Relaxed structures: P-3m1 BaMg2P2(10-11) on R3c Ag3AsSe3(11-20)

3 cells of BaMg2P2(10-11) on 2 of Ag3AsSe3(11-20), with [11-2-3] along [1-102]; the film is strained by +4.0% and −1.0% in the plane and −0.3% along its normal. The learned potential PET-MAD placed the film on the substrate, for up to three pairs of terminations. DFT then relaxed up to 6 Å on each side of the interface, with the rest of the substrate held and the rest of the film rigid, and the same atoms of each slab alone.

The interface (48 Ag, 16 As, 21 Ba, 42 Mg, 42 P and 48 Se atoms), relaxed in r2SCAN+rVV10:
217
Lattice="-3.6656 7.9337 0 -10.662 -7.9337 0 0 0 60.48" pbc="T T F"
Se -11.739 0.184 7.903
Se -4.575 0.184 7.903
Se -6.647 -3.923 8.476
Se -3.149 4.01 8.476
Ag -6.621 -1.271 8.594
Ag -3.123 6.663 8.594
Ag -9.949 -6.432 8.908
Ag -6.451 1.502 8.908
Se -9.053 -1.186 9.832
Se -1.889 -1.186 9.832
As -10.52 0.775 9.902
As -3.356 0.775 9.902
Ag -8.769 -4.113 9.97
Ag -5.271 3.82 9.97
As -12.357 -3.222 10.222
As -5.193 -3.222 10.222
Se -10.981 -5.174 10.797
Se -7.483 2.76 10.797
Ag -7.121 -0.28 11.337
Ag -3.623 7.654 11.337
Se -11.77 0.07 11.92
Se -4.606 0.07 11.92
Se -6.732 -3.594 12.068
Se -3.233 4.34 12.068
Ag -9.405 -2.084 12.259
Ag -5.907 5.85 12.259
Ag -8.799 -5.563 12.865
Ag -5.301 2.37 12.865
Ag -9.19 2.389 13.38
Ag -2.026 2.389 13.38
Ag -12.638 -2.407 13.901
Ag -5.475 -2.407 13.901
Se -8.058 0.176 13.971
Se -0.894 0.176 13.971
Se -10.104 -3.66 14.158
Se -6.606 4.274 14.158
Ag -10.501 -0.191 14.698
Ag -3.337 -0.191 14.698
Se -7.069 -4.998 15.698
Se -3.571 2.936 15.698
As -10.254 -7.009 15.885
As -8.505 -3.042 15.885
As -6.756 0.924 15.885
As -5.007 4.891 15.885
Se -12.484 -1.031 16.072
Se -5.32 -1.031 16.072
Ag -12.25 -4.158 17.073
Ag -8.752 3.776 17.073
Se -8.355 0.307 17.613
Se -1.191 0.307 17.613
Se -9.807 -3.791 17.8
Se -6.309 4.143 17.8
Ag -10.889 1.56 17.869
Ag -3.725 1.56 17.869
Ag -10.939 -1.577 18.39
Ag -3.775 -1.577 18.39
Ag -7.357 -1.577 19.057
Ag -3.858 6.356 19.057
Ag -10.806 -6.374 19.578
Se -6.225 -3.791 19.647
Ag -7.307 1.56 19.578
Se -2.727 4.143 19.647
Se -11.937 0.307 19.834
Se -4.773 0.307 19.834
Ag -8.668 -4.158 20.374
Ag -5.17 3.776 20.374
Se -8.902 -1.031 21.375
Se -1.738 -1.031 21.375
As -12.087 -3.042 21.562
As -4.923 -3.042 21.562
As -10.338 0.924 21.562
As -3.174 0.924 21.562
Se -10.651 -4.998 21.749
Se -7.153 2.936 21.749
Ag -14.083 -0.191 22.75
Ag -6.919 -0.191 22.75
Se -6.522 -3.66 23.289
Se -3.024 4.274 23.289
Ag -9.056 -2.407 23.546
Se -11.64 0.176 23.477
Se -4.476 0.176 23.477
Ag -5.558 5.526 23.546
Ag -9.106 -5.544 24.067
Ag -5.608 2.389 24.067
Ag -2.383 2.307 24.814
Ag -9.491 2.426 24.991
Ag -12.791 -2.364 25.265
Se -1.12 0.118 25.297
Se -8.081 0.26 25.302
Se -6.753 4.269 25.341
Se -10.216 -3.668 25.379
Ag -5.612 -2.323 25.36
Ag -10.435 -0.258 26.076
Ag -3.454 -0.278 26.363
As -10.295 -6.929 26.987
As -8.68 -2.92 27.088
As -5.244 4.786 27.138
Se -7.247 -4.899 27.299
Se -12.498 -0.939 27.365
As -6.975 0.94 27.4
Se -3.977 2.68 27.358
Ag -12.336 -4.284 27.588
Se -5.513 -1.021 27.674
Se -7.019 4.266 28.688
Se -10.192 -3.607 28.843
Se -0.997 0.586 28.915
Ag -2.967 -1.058 29.243
Ag -6.096 -3.825 29.337
Se -8.291 0.3 29.284
Ag -8.558 -5.856 29.404
Ag -12.161 -2.057 29.713
Ag -4.795 2.732 29.805
Mg -9.965 1.76 30.965
Mg -13.992 -0.463 31.062
Mg -6.751 4.669 31.249
Ba -5.681 -0.374 31.426
Ba -1.853 2.3 31.642
P -5.58 -3.707 31.735
P -9.028 -6.303 31.759
Ba -8.907 -3.019 31.762
P -2.155 -0.95 31.77
P -12.438 -2.391 32.106
P -5.213 2.795 32.186
P -8.802 0.077 32.406
Mg -4.249 5.153 32.914
Mg -11.308 -0.172 32.982
Mg -7.803 2.373 33.001
Mg -9.473 -5.895 34.322
Mg -5.955 -3.238 34.32
Mg -2.457 -0.586 34.306
P -8.493 -3.615 35.045
P -4.962 -0.967 35.041
P -1.376 1.689 35.005
Ba -11.838 -3.042 35.235
Ba -8.245 -0.423 35.35
Ba -4.712 2.226 35.263
P -11.705 0.192 35.51
P -8.121 2.863 35.488
P -4.579 5.492 35.455
Mg -14.224 -0.157 36.229
Mg -10.671 2.488 36.229
Mg -7.117 5.132 36.229
Mg -8.797 -3.28 37.655
Mg -5.243 -0.635 37.655
Mg -1.689 2.009 37.655
P -11.352 -3.628 38.43
P -7.798 -0.983 38.43
P -4.244 1.661 38.43
Ba -11.16 -0.4 38.622
Ba -7.606 2.244 38.622
Ba -4.052 4.889 38.622
P -7.307 -5.109 38.814
P -3.753 -2.465 38.814
P -0.199 0.18 38.814
Mg -9.86 -5.458 39.591
Mg -6.306 -2.813 39.591
Mg -2.752 -0.169 39.591
Mg -11.653 -3.292 41.017
Mg -8.099 -0.647 41.017
Mg -4.545 1.997 41.017
P -10.653 -0.996 41.792
P -7.099 1.649 41.792
P -3.545 4.294 41.792
Ba -14.015 -0.412 41.984
Ba -10.461 2.232 41.984
Ba -6.907 4.877 41.984
P -10.162 -5.121 42.176
P -6.608 -2.477 42.176
P -3.054 0.168 42.176
Mg -9.162 -2.826 42.953
Mg -5.608 -0.181 42.953
Mg -2.054 2.463 42.953
Mg -10.954 -0.66 44.379
Mg -7.4 1.985 44.379
Mg -3.846 4.63 44.379
P -13.509 -1.008 45.154
P -9.955 1.637 45.154
P -6.401 4.281 45.154
Ba -9.651 -5.714 45.346
Ba -6.097 -3.069 45.346
Ba -2.543 -0.425 45.346
P -9.463 -2.489 45.538
P -5.91 0.155 45.538
P -2.356 2.8 45.538
Mg -12.017 -2.838 46.314
Mg -8.463 -0.193 46.314
Mg -4.909 2.451 46.314
Mg -13.81 -0.672 47.741
Mg -10.256 1.973 47.741
Mg -6.702 4.617 47.741
P -9.132 -6.318 48.471
P -5.578 -3.673 48.471
P -2.024 -1.029 48.471
Ba -8.952 -3.08 48.687
Ba -5.398 -0.435 48.687
Ba -1.844 2.209 48.687
P -12.322 -2.505 48.941
P -8.768 0.14 48.941
P -5.214 2.784 48.941
Mg -11.328 -0.206 49.682
Mg -7.774 2.439 49.682
Mg -4.22 5.084 49.682
Mg -9.488 -5.9 51.005
Mg -5.934 -3.256 51.005
Mg -2.38 -0.611 51.005
P -8.433 -3.664 51.814
P -4.879 -1.019 51.814
P -1.325 1.625 51.814
Ba -11.784 -3.126 52.145
Ba -8.23 -0.482 52.145
Ba -4.676 2.163 52.145
P -11.647 0.12 52.263
P -8.093 2.765 52.263
P -4.539 5.409 52.263
Mg -14.168 -0.248 52.615
Mg -10.614 2.396 52.615
Mg -7.06 5.041 52.615

The strained slab of P-3m1 BaMg2P2(10-11) alone (21 Ba, 42 Mg and 42 P atoms), relaxed in r2SCAN+rVV10:
105
Lattice="-3.6656 7.9337 0 -10.662 -7.9337 0 0 0 34.56" pbc="T T F"
Mg -13.821 -0.59 6.651
Mg -10.267 2.055 6.65
Mg -6.713 4.699 6.651
P -9.12 -6.25 7.004
P -5.566 -3.605 7.005
P -2.012 -0.961 7.005
Ba -8.984 -3.006 7.117
Ba -5.432 -0.36 7.117
Ba -1.878 2.284 7.116
P -12.334 -2.468 7.449
P -8.78 0.176 7.45
P -5.226 2.821 7.45
Mg -11.28 -0.231 8.259
Mg -7.726 2.414 8.259
Mg -4.171 5.059 8.259
Mg -9.439 -5.926 9.583
Mg -5.886 -3.281 9.583
Mg -2.332 -0.636 9.583
P -8.447 -3.626 10.323
P -4.893 -0.981 10.324
P -1.338 1.663 10.324
Ba -11.816 -3.053 10.577
Ba -8.262 -0.408 10.578
Ba -4.708 2.237 10.578
P -11.636 0.186 10.794
P -8.082 2.83 10.794
P -4.529 5.475 10.794
Mg -14.178 -0.171 11.524
Mg -10.624 2.474 11.524
Mg -7.07 5.119 11.524
Mg -8.751 -3.294 12.95
Mg -5.197 -0.649 12.95
Mg -1.643 1.996 12.95
P -11.305 -3.642 13.725
P -7.751 -0.997 13.725
P -4.197 1.647 13.725
Ba -11.113 -0.414 13.917
Ba -7.559 2.23 13.917
Ba -4.005 4.875 13.917
P -7.26 -5.123 14.109
P -3.706 -2.479 14.109
P -0.152 0.166 14.109
Mg -9.814 -5.472 14.886
Mg -6.26 -2.827 14.886
Mg -2.706 -0.183 14.886
Mg -11.606 -3.306 16.312
Mg -8.052 -0.661 16.312
Mg -4.498 1.983 16.312
P -10.607 -1.009 17.087
P -7.053 1.635 17.087
P -3.499 4.28 17.087
Ba -13.969 -0.426 17.279
Ba -10.415 2.218 17.279
Ba -6.861 4.863 17.279
P -10.115 -5.135 17.471
P -6.561 -2.491 17.471
P -3.007 0.154 17.471
Mg -9.115 -2.84 18.247
Mg -5.561 -0.195 18.247
Mg -2.007 2.449 18.247
Mg -10.908 -0.674 19.674
Mg -7.354 1.971 19.674
Mg -3.8 4.616 19.674
P -13.462 -1.022 20.448
P -9.908 1.623 20.448
P -6.354 4.267 20.448
Ba -9.604 -5.728 20.64
Ba -6.05 -3.083 20.64
Ba -2.496 -0.439 20.64
P -9.417 -2.503 20.833
P -5.863 0.141 20.833
P -2.309 2.786 20.833
Mg -11.97 -2.852 21.609
Mg -8.416 -0.207 21.609
Mg -4.862 2.437 21.609
Mg -13.763 -0.686 23.035
Mg -10.209 1.959 23.035
Mg -6.655 4.603 23.035
P -9.085 -6.332 23.766
P -5.531 -3.687 23.766
P -1.977 -1.042 23.766
Ba -8.905 -3.094 23.982
Ba -5.351 -0.449 23.982
Ba -1.797 2.195 23.982
P -12.275 -2.519 24.236
P -8.721 0.126 24.236
P -5.167 2.771 24.236
Mg -11.282 -0.219 24.976
Mg -7.728 2.425 24.976
Mg -4.174 5.07 24.976
Mg -9.442 -5.914 26.3
Mg -5.888 -3.269 26.3
Mg -2.334 -0.625 26.3
P -8.387 -3.678 27.109
P -4.833 -1.033 27.109
P -1.279 1.611 27.109
Ba -11.738 -3.14 27.44
Ba -8.184 -0.496 27.44
Ba -4.63 2.149 27.44
P -11.601 0.106 27.558
P -8.046 2.751 27.558
P -4.492 5.395 27.558
Mg -14.122 -0.262 27.91
Mg -10.568 2.382 27.91
Mg -7.014 5.027 27.91
